Relaxed crystal structures

LiPt6Sb (Fm-3m), relaxed in r2SCAN:
{"group": "Fm-3m", "cell": {"a": 7.908}, "sites": [["Pt", "24d", 0, 0.25, 0.25], ["Li", "4b", 0.5, 0.5, 0.5], ["Sb", "4a", 0, 0, 0]]}

WRePt2 (P4/mmm), relaxed in PBE:
{"group": "P4/mmm", "cell": {"a": 3.86, "c": 4.114}, "sites": [["Pt", "2e", 0, 0.5, 0.5], ["W", "1a", 0, 0, 0], ["Re", "1c", 0.5, 0.5, 0]]}

TiRhPt2 (P4/mmm), relaxed in r2SCAN:
{"group": "P4/mmm", "cell": {"a": 3.857, "c": 3.932}, "sites": [["Pt", "2e", 0, 0.5, 0.5], ["Ti", "1a", 0, 0, 0], ["Rh", "1c", 0.5, 0.5, 0]]}

Ru2RhPt4H (I4/mmm), relaxed in r2SCAN:
{"group": "I4/mmm", "cell": {"a": 2.753, "c": 27.529}, "sites": [["Rh", "2a", 0, 0, 0], ["H", "2b", 0, 0, 0.5], ["Ru", "4e", 0, 0, 0.4278], ["Pt", "4e", 0, 0, 0.1389], ["Pt", "4e", 0, 0, 0.287]]}

Rh3Pt7H2 (R-3m), relaxed in r2SCAN:
{"group": "R-3m", "cell": {"a": 2.789, "c": 68.358}, "sites": [["Rh", "3a", 0, 0, 0], ["Rh", "6c", 0, 0, 0.2993], ["H", "6c", 0, 0, 0.3511], ["Pt", "6c", 0, 0, 0.3999], ["Pt", "6c", 0, 0, 0.1], ["Pt", "6c", 0, 0, 0.1999], ["Pt", "3b", 0, 0, 0.5]]}

Ir3Pd3Pt4H2 (R-3m), relaxed in r2SCAN:
{"group": "R-3m", "cell": {"a": 2.769, "c": 68.955}, "sites": [["Pd", "3a", 0, 0, 0], ["Pd", "6c", 0, 0, 0.298], ["H", "6c", 0, 0, 0.3528], ["Pt", "6c", 0, 0, 0.4025], ["Pt", "6c", 0, 0, 0.1028], ["Ir", "6c", 0, 0, 0.198], ["Ir", "3b", 0, 0, 0.5]]}

Rh3Pd3Pt4H2 (P-4m2), relaxed in r2SCAN:
{"group": "P-4m2", "cell": {"a": 2.758, "c": 20.252}, "sites": [["Pd", "1a", 0, 0, 0], ["Pd", "2f", 0.5, 0.5, 0.1151], ["H", "2g", 0, 0.5, 0.0586], ["Pt", "2e", 0, 0, 0.2154], ["Pt", "2f", 0.5, 0.5, 0.3146], ["Rh", "2e", 0, 0, 0.4091], ["Rh", "1c", 0.5, 0.5, 0.5]]}

Ir3Pd3Pt4H2 (P-4m2), relaxed in PBEsol:
{"group": "P-4m2", "cell": {"a": 2.749, "c": 20.195}, "sites": [["Pd", "1a", 0, 0, 0], ["Pd", "2f", 0.5, 0.5, 0.114], ["H", "2g", 0, 0.5, 0.0576], ["Pt", "2e", 0, 0, 0.213], ["Pt", "2f", 0.5, 0.5, 0.312], ["Ir", "2e", 0, 0, 0.4076], ["Ir", "1c", 0.5, 0.5, 0.5]]}

Ir3Pd3Pt4H2 (Pmm2), relaxed in PBEsol:
{"group": "Pmm2", "cell": {"a": 2.749, "b": 2.75, "c": 20.191}, "sites": [["Pd", "1a", 0, 0, 0], ["Pd", "1d", 0.5, 0.5, 0.1139], ["Pt", "1a", 0, 0, 0.2137], ["Ir", "1d", 0.5, 0.5, 0.3093], ["Ir", "1a", 0, 0, 0.4013], ["Ir", "1d", 0.5, 0.5, 0.494], ["Pt", "1a", 0, 0, 0.5898], ["Pt", "1d", 0.5, 0.5, 0.6889], ["Pt", "1a", 0, 0, 0.787], ["Pd", "1d", 0.5, 0.5, 0.886], ["H", "1b", 0, 0.5, 0.0574], ["H", "1c", 0.5, 0, 0.9422]]}

Ir3Pd3Pt4H2 (P-4m2), relaxed in r2SCAN:
{"group": "P-4m2", "cell": {"a": 2.761, "c": 20.363}, "sites": [["Pd", "1a", 0, 0, 0], ["Pd", "2f", 0.5, 0.5, 0.1142], ["H", "2g", 0, 0.5, 0.0583], ["Pt", "2e", 0, 0, 0.2138], ["Pt", "2f", 0.5, 0.5, 0.3129], ["Ir", "2e", 0, 0, 0.4081], ["Ir", "1c", 0.5, 0.5, 0.5]]}
